Relaxed structures from a DFT study of S on Si's site next to Sn on Si's site in Si (Fd-3m)

They can include metastable forms, forms that only their symmetry keeps from distorting, and reference structures, such as a clean host or a free molecule. Many lattices were held, and may come from another functional. Learned potentials proposed many of the starting structures, and made any amorphous part.

A supercell with the defect (1 S, 214 Si and 1 Sn atoms, charge +2), relaxed in r2SCAN:
216
Lattice="16.3327 0 0 0 0 16.3327 0 -16.3327 0" pbc="T T T"
Si 6.122 -15.65 0.675
Si 11.566 -15.651 0.683
Si 0.682 -15.649 0.685
Si 3.406 -12.927 0.679
Si 8.845 -12.93 0.682
Si 14.289 -12.928 0.683
Si 0.681 -10.213 0.675
Si 6.125 -10.208 0.681
Si 11.567 -10.208 0.682
Si 3.405 -7.488 0.683
Si 8.845 -7.488 0.682
Si 14.287 -7.485 0.677
Si 0.68 -4.767 0.683
Si 6.126 -4.767 0.683
Si 11.565 -4.768 0.681
Si 3.405 -2.041 0.682
Si 8.85 -2.043 0.677
Si 14.287 -2.044 0.686
Si 4.768 -14.287 2.037
Si 10.208 -14.289 2.042
Si 15.652 -14.287 2.039
Si 2.045 -11.56 2.032
Si 7.487 -11.567 2.04
Si 12.929 -11.568 2.042
Si 15.651 -8.855 2.034
Si 4.767 -8.846 2.041
Si 10.207 -8.847 2.041
Si 2.043 -6.127 2.04
Si 7.486 -6.127 2.042
Si 12.927 -6.128 2.039
Si 4.767 -3.403 2.04
Si 10.199 -3.405 2.034
Si 15.651 -3.406 2.039
Si 2.046 -0.678 2.039
Si 7.493 -0.677 2.034
Si 12.926 -0.68 2.04
Si 8.852 -15.65 3.405
Si 14.289 -15.65 3.396
Si 3.407 -15.649 3.394
Si 0.68 -12.912 3.384
Si 6.127 -12.929 3.4
Si 11.568 -12.929 3.402
Si 3.405 -10.205 3.4
Si 8.846 -10.208 3.402
Si 14.288 -10.213 3.406
Si 0.682 -7.498 3.391
Si 6.125 -7.486 3.403
Si 11.567 -7.489 3.401
Si 3.404 -4.765 3.402
Si 8.844 -4.767 3.401
Si 14.287 -4.768 3.396
Si 0.682 -2.044 3.392
Si 6.137 -2.043 3.391
Si 11.551 -2.04 3.386
Si 2.052 -14.256 4.729
Si 15.646 -6.144 4.744
Si 12.897 -3.411 4.731
Si 4.784 -0.672 4.743
Si 15.655 -0.682 4.746
Si 7.49 -14.287 4.759
Si 12.932 -14.293 4.761
Si 4.77 -11.563 4.757
Si 10.208 -11.568 4.761
Si 15.656 -11.574 4.768
Si 2.043 -8.846 4.76
Si 7.486 -8.846 4.761
Si 12.928 -8.85 4.76
Si 4.764 -6.124 4.763
Si 10.203 -6.129 4.759
Si 2.039 -3.399 4.757
Si 7.487 -3.403 4.761
Si 10.214 -0.683 4.769
Si 0.681 -15.612 6.065
Si 6.133 -15.649 6.121
Si 11.576 -15.642 6.133
Si 3.409 -12.921 6.118
Si 8.848 -12.927 6.122
Si 14.28 -12.937 6.133
Si 0.68 -10.205 6.121
Si 6.128 -10.205 6.122
Si 11.566 -10.208 6.122
Si 3.404 -7.486 6.123
Si 8.844 -7.488 6.123
Si 14.287 -7.493 6.122
Si 0.686 -4.792 6.096
Si 6.126 -4.765 6.124
Si 11.561 -4.77 6.12
Si 3.431 -2.047 6.096
Si 8.845 -2.041 6.122
Si 14.253 -2.042 6.068
Si 15.502 -3.516 7.374
Si 2.159 -0.524 7.369
Si 4.799 -14.256 7.475
Si 10.204 -14.29 7.486
Si 15.688 -14.287 7.488
Si 2.052 -11.557 7.476
Si 7.495 -11.559 7.482
Si 12.93 -11.564 7.486
Si 10.2 -8.854 7.483
Si 4.767 -8.846 7.484
Si 15.651 -8.849 7.481
Si 12.897 -6.157 7.478
Si 2.039 -6.13 7.489
Si 7.487 -6.127 7.485
Si 4.771 -3.399 7.489
Si 10.199 -3.411 7.477
Si 7.489 -0.678 7.482
Si 12.928 -0.713 7.49
Si 3.462 -15.612 8.846
Si 8.842 -15.649 8.845
Si 14.234 -15.592 8.823
Si 0.683 -12.902 8.844
Si 6.143 -12.912 8.848
Si 11.564 -12.925 8.836
Si 3.406 -10.205 8.847
Si 8.852 -10.213 8.847
Si 14.288 -10.203 8.845
Si 0.682 -7.496 8.845
Si 6.137 -7.498 8.846
Si 11.552 -7.503 8.849
Si 3.431 -4.792 8.841
Si 8.845 -4.767 8.848
Si 14.253 -4.821 8.849
Sn 0.772 -2.127 8.755
Si 6.136 -2.043 8.845
Si 11.543 -2.043 8.847
Si 2.039 -14.287 10.173
Si 7.488 -14.286 10.208
Si 12.908 -14.269 10.241
Si 4.759 -11.574 10.204
Si 10.21 -11.571 10.213
Si 15.651 -11.554 10.209
Si 7.494 -8.855 10.209
Si 2.046 -8.849 10.209
Si 12.926 -8.849 10.208
Si 4.784 -6.144 10.214
Si 10.213 -6.12 10.205
Si 15.653 -6.143 10.206
Si 7.488 -3.406 10.209
Si 12.926 -3.4 10.176
Si 4.781 -0.682 10.206
Si 10.193 -0.679 10.21
S 15.547 -0.583 10.313
Si 2.154 -3.516 10.358
Si 6.131 -15.65 11.571
Si 0.703 -15.593 11.625
Si 11.544 -15.65 11.573
Si 3.394 -12.937 11.58
Si 8.845 -12.928 11.571
Si 14.288 -12.906 11.572
Si 0.682 -10.203 11.572
Si 6.122 -10.213 11.572
Si 11.566 -10.207 11.571
Si 3.406 -7.493 11.572
Si 8.851 -7.484 11.573
Si 14.288 -7.493 11.572
Si 0.678 -4.821 11.607
Si 6.131 -4.768 11.573
Si 11.574 -4.758 11.582
Si 14.229 -2.067 11.631
Si 3.46 -2.042 11.608
Si 8.841 -2.044 11.573
Si 4.766 -14.293 12.928
Si 10.199 -14.282 12.939
Si 2.041 -11.564 12.93
Si 7.485 -11.568 12.931
Si 12.921 -11.56 12.939
Si 4.767 -8.85 12.932
Si 10.207 -8.847 12.932
Si 15.652 -8.849 12.934
Si 7.489 -6.128 12.933
Si 12.931 -6.128 12.929
Si 10.202 -3.402 12.932
Si 15.684 -3.401 12.934
Si 2.037 -0.713 12.931
Si 7.487 -0.68 12.934
Si 15.619 -14.27 12.951
Si 2.05 -6.157 12.963
Si 4.796 -3.411 12.963
Si 12.906 -0.648 12.954
Si 8.844 -15.651 14.294
Si 3.394 -15.642 14.283
Si 14.287 -15.65 14.316
Si 0.691 -12.925 14.296
Si 6.125 -12.929 14.292
Si 11.565 -12.926 14.295
Si 3.405 -10.209 14.294
Si 8.845 -10.207 14.293
Si 14.289 -10.207 14.294
Si 0.679 -7.503 14.308
Si 6.126 -7.489 14.293
Si 11.566 -7.488 14.293
Si 3.408 -4.77 14.299
Si 8.846 -4.768 14.295
Si 14.278 -4.758 14.287
Si 11.562 -2.053 14.299
Si 0.681 -2.043 14.317
Si 6.141 -2.04 14.309
Si 15.655 -6.12 15.647
Si 4.758 -0.683 15.646
Si 2.041 -14.29 15.656
Si 7.485 -14.289 15.652
Si 12.921 -14.282 15.661
Si 4.766 -11.568 15.651
Si 10.205 -11.566 15.655
Si 15.647 -11.571 15.65
Si 2.044 -8.854 15.66
Si 7.486 -8.847 15.653
Si 12.928 -8.847 15.653
Si 4.769 -6.129 15.657
Si 10.207 -6.127 15.653
Si 2.05 -3.411 15.661
Si 7.493 -3.405 15.661
Si 12.928 -3.402 15.658
Si 10.208 -0.675 15.652
Si 15.651 -0.679 15.667
